Relaxed crystal structures

YTaB4 (Pbam), no spin, relaxed in r2SCAN:
{"group": "Pbam", "cell": {"a": 6.161, "b": 11.916, "c": 3.577}, "sites": [["Y", "4g", 0.1259, 0.1509, 0], ["Ta", "4g", 0.134, 0.4132, 0], ["B", "4h", 0.294, 0.3119, 0.5], ["B", "4h", 0.3678, 0.4687, 0.5], ["B", "4h", 0.3835, 0.0483, 0.5], ["B", "4h", 0.4768, 0.1938, 0.5]]}

YTaB4 (P6/mmm), no spin, relaxed in r2SCAN:
{"group": "P6/mmm", "cell": {"a": 3.138, "c": 7.264}, "sites": [["Y", "1a", 0, 0, 0], ["Ta", "1b", 0, 0, 0.5], ["B", "4h", "1/3", "2/3", 0.2729]]}

Ca3Zn4Ge4 (Immm), relaxed in r2SCAN:
{"group": "Immm", "cell": {"a": 4.444, "b": 6.74, "c": 14.31}, "sites": [["Ca", "2a", 0, 0, 0], ["Ca", "4j", 0.5, 0, 0.3761], ["Zn", "8l", 0, 0.3083, 0.3336], ["Ge", "4h", 0, 0.1869, 0.5], ["Ge", "4i", 0, 0, 0.2202]]}

Ca2NiPd2 (Immm), relaxed in r2SCAN:
{"group": "Immm", "cell": {"a": 4.241, "b": 5.472, "c": 8.637}, "sites": [["Ca", "4i", 0, 0, 0.3019], ["Ni", "2b", 0, 0.5, 0.5], ["Pd", "4g", 0, 0.2506, 0]]}

Ca2Pd2Cu (Immm), relaxed in r2SCAN:
{"group": "Immm", "cell": {"a": 4.26, "b": 5.615, "c": 8.584}, "sites": [["Ca", "4i", 0, 0, 0.3017], ["Cu", "2b", 0, 0.5, 0.5], ["Pd", "4g", 0, 0.2542, 0]]}

Ca7Sb3N2 (I4/mmm), relaxed in r2SCAN:
{"group": "I4/mmm", "cell": {"a": 4.809, "c": 25.682}, "sites": [["Ca", "2a", 0, 0, 0], ["Ca", "4e", 0, 0, 0.1933], ["Ca", "8g", 0, 0.5, 0.0956], ["Sb", "2b", 0, 0, 0.5], ["Sb", "4e", 0, 0, 0.3185], ["N", "4e", 0, 0, 0.0952]]}

Ca7Sb3N2 (I4/mmm), relaxed in PBEsol:
{"group": "I4/mmm", "cell": {"a": 4.764, "c": 25.401}, "sites": [["Ca", "2a", 0, 0, 0], ["Ca", "4e", 0, 0, 0.1933], ["Ca", "8g", 0, 0.5, 0.0956], ["Sb", "2b", 0, 0, 0.5], ["Sb", "4e", 0, 0, 0.3184], ["N", "4e", 0, 0, 0.0955]]}
